Relaxed structures: P63/mmc Tl(0001) on P4/nmm LaCuOSe(100)

10 cells of Tl(0001) on 3 of LaCuOSe(100), with [5-4-10] along [011]; the film is strained by +4.5% and −4.3% in the plane and +0.2% along its normal. The learned potential PET-MAD placed the film on the substrate, for up to three pairs of terminations. DFT then relaxed up to 6 Å on each side of the interface, with the rest of the substrate held and the rest of the film rigid, and the same atoms of each slab alone.

The interface (Cu27La27O27Se27Tl50), relaxed in r2SCAN+rVV10:
158
Lattice="4.0426 8.7482 0 -8.0851 8.7482 0 0 0 44.8" pbc="T T F"
O 0.002 3.959 7.325
Se -6.059 7.376 7.261
Se -2.016 7.376 7.261
Se 2.027 7.376 7.261
O -4.041 12.707 7.325
O 0.002 12.707 7.325
La -2.02 2.94 7.504
La -6.062 11.688 7.504
La -2.02 11.688 7.504
Cu -4.036 8.452 7.853
Cu 0.007 8.452 7.853
Cu -4.035 17.2 7.853
La -4.042 5.516 9.191
La 0.001 5.516 9.191
La -4.042 14.265 9.191
O -2.021 4.322 9.29
O -6.063 13.07 9.29
O -2.021 13.07 9.29
Cu -6.057 8.581 9.448
Cu -2.015 8.581 9.448
Cu 2.028 8.581 9.448
Se 0.005 1.455 9.498
Se -4.037 10.203 9.498
Se 0.005 10.203 9.498
O -4.042 4.395 11.34
O 0.001 4.395 11.34
O -4.042 13.143 11.34
La -2.021 3.161 11.419
Se -6.061 7.193 11.422
Se -2.018 7.193 11.422
Se 2.024 7.193 11.422
Cu -4.038 8.653 11.441
Cu 0.005 8.653 11.441
La -6.063 11.91 11.419
La -2.021 11.91 11.419
Cu -4.038 17.401 11.441
Se 0 1.47 13.403
O -2.021 4.374 13.403
O 2.021 4.374 13.403
La -4.043 5.61 13.403
La 0 5.61 13.403
Cu -6.064 8.748 13.403
Cu -2.021 8.748 13.403
Cu 2.021 8.748 13.403
Se -4.043 10.219 13.403
Se 0 10.219 13.403
O -2.021 13.122 13.403
La -4.043 14.358 13.403
Cu 0 0 15.424
La -2.021 3.139 15.424
O -4.043 4.374 15.424
O 0 4.374 15.424
Se -6.064 7.278 15.424
Se -2.021 7.278 15.424
Se 2.021 7.278 15.424
Cu -4.043 8.748 15.424
Cu 0 8.748 15.424
La -6.064 11.887 15.424
La -2.021 11.887 15.424
O -4.043 13.122 15.424
Se 0 1.47 17.446
O -2.021 4.374 17.446
O 2.021 4.374 17.446
La -4.043 5.61 17.446
La 0 5.61 17.446
Cu -6.064 8.748 17.446
Cu -2.021 8.748 17.446
Cu 2.021 8.748 17.446
Se -4.043 10.219 17.446
Se 0 10.219 17.446
O -2.021 13.122 17.446
La -4.043 14.358 17.446
La -2.022 3.138 19.44
Se -6.063 7.231 19.438
Se -2.021 7.231 19.436
Se 2.017 7.234 19.443
Cu -4.043 8.703 19.44
Cu -0.003 8.707 19.448
La -6.063 11.894 19.447
Cu -4.042 17.446 19.43
O -4.043 4.378 19.492
O -0.002 4.379 19.489
La -2.026 11.896 19.451
O -4.043 13.132 19.496
Se 0.006 1.485 21.407
Cu -6.068 8.675 21.393
Cu -2.045 8.652 21.406
Cu 2.036 8.691 21.384
Se -4.045 10.226 21.425
Se -0.019 10.24 21.433
O -2.023 4.304 21.525
O -6.072 13.071 21.528
O -2.017 13.074 21.533
La -4.041 5.54 21.597
La -0.005 5.529 21.6
La -4.046 14.298 21.611
Cu -0.013 8.482 23.063
Cu -4.043 8.58 23.193
Cu -4.029 17.37 23.219
La -2.016 2.985 23.402
La -6.051 11.766 23.419
La -2.039 11.796 23.44
Se -6.068 7.32 23.473
Se -2.04 7.279 23.474
Se 2.029 7.347 23.478
O -4.042 12.852 23.509
O -0.011 4.098 23.554
O 0.011 12.866 23.562
Tl 0.335 0.883 25.94
Tl -3.628 5.406 25.953
Tl -4.263 9.159 25.966
Tl -0.309 4.715 26.199
Tl -0.943 8.372 26.2
Tl -2.814 14.916 26.259
Tl 2.138 7.111 26.495
Tl 1.333 10.76 26.703
Tl -5.255 12.342 26.753
Tl -1.948 11.613 26.868
Tl -3.14 7.485 28.735
Tl -6.315 8.422 28.732
Tl 0.715 2.953 29.124
Tl 0.045 6.585 29.147
Tl -2.389 4.017 29.213
Tl 2.613 9.101 29.152
Tl -1.485 13.716 29.244
Tl -0.667 10.001 29.301
Tl -3.98 10.766 29.273
Tl -4.75 14.335 29.278
Tl 0.397 0.969 31.898
Tl -0.412 4.468 31.898
Tl -3.646 5.343 31.898
Tl 2.014 7.092 31.898
Tl -1.22 7.967 31.898
Tl -4.454 8.842 31.898
Tl 1.205 10.592 31.898
Tl -2.029 11.466 31.898
Tl -5.263 12.341 31.898
Tl -2.837 14.966 31.898
Tl 0.864 2.78 34.669
Tl -2.37 3.654 34.669
Tl 0.056 6.279 34.669
Tl -3.178 7.154 34.669
Tl -6.412 8.028 34.669
Tl 2.481 8.903 34.669
Tl -0.753 9.778 34.669
Tl -3.987 10.653 34.669
Tl -1.561 13.277 34.669
Tl -4.795 14.152 34.669
Tl 0.402 0.975 37.482
Tl -0.406 4.474 37.482
Tl -3.641 5.349 37.482
Tl 2.019 7.099 37.482
Tl -1.215 7.974 37.482
Tl -4.449 8.848 37.482
Tl 1.211 10.598 37.482
Tl -2.023 11.473 37.482
Tl -5.258 12.348 37.482
Tl -2.832 14.972 37.482

The strained slab of P63/mmc Tl(0001) alone (Tl50), relaxed in r2SCAN+rVV10:
50
Lattice="4.0426 8.7482 0 -8.0851 8.7482 0 0 0 25.6" pbc="T T F"
Tl 0.392 1.143 7.242
Tl -0.418 4.639 7.241
Tl -3.646 5.528 7.245
Tl 2.011 7.265 7.242
Tl -1.22 8.144 7.241
Tl -4.452 9.031 7.245
Tl 1.199 10.767 7.24
Tl -2.031 11.656 7.246
Tl -5.268 12.521 7.24
Tl -2.837 15.15 7.242
Tl 0.886 3.011 10.039
Tl -2.349 3.883 10.04
Tl 0.079 6.507 10.04
Tl -3.154 7.388 10.041
Tl -6.389 8.263 10.04
Tl 2.5 9.134 10.041
Tl -0.735 10.01 10.039
Tl -3.966 10.89 10.043
Tl -1.536 13.513 10.043
Tl -4.769 14.384 10.038
Tl 0.399 1.131 12.804
Tl -0.409 4.63 12.804
Tl -3.643 5.505 12.804
Tl 2.016 7.255 12.804
Tl -1.218 8.13 12.804
Tl -4.452 9.004 12.804
Tl 1.208 10.754 12.804
Tl -2.026 11.629 12.804
Tl -5.26 12.504 12.804
Tl -2.835 15.128 12.804
Tl 0.867 2.942 15.575
Tl -2.368 3.817 15.575
Tl 0.058 6.441 15.575
Tl -3.176 7.316 15.575
Tl -6.41 8.191 15.575
Tl 2.484 9.066 15.575
Tl -0.75 9.941 15.575
Tl -3.985 10.815 15.575
Tl -1.559 13.44 15.575
Tl -4.793 14.315 15.575
Tl 0.404 1.138 18.388
Tl -0.404 4.637 18.388
Tl -3.638 5.512 18.388
Tl 2.021 7.261 18.388
Tl -1.213 8.136 18.388
Tl -4.447 9.011 18.388
Tl 1.213 10.761 18.388
Tl -2.021 11.635 18.388
Tl -5.255 12.51 18.388
Tl -2.83 15.135 18.388
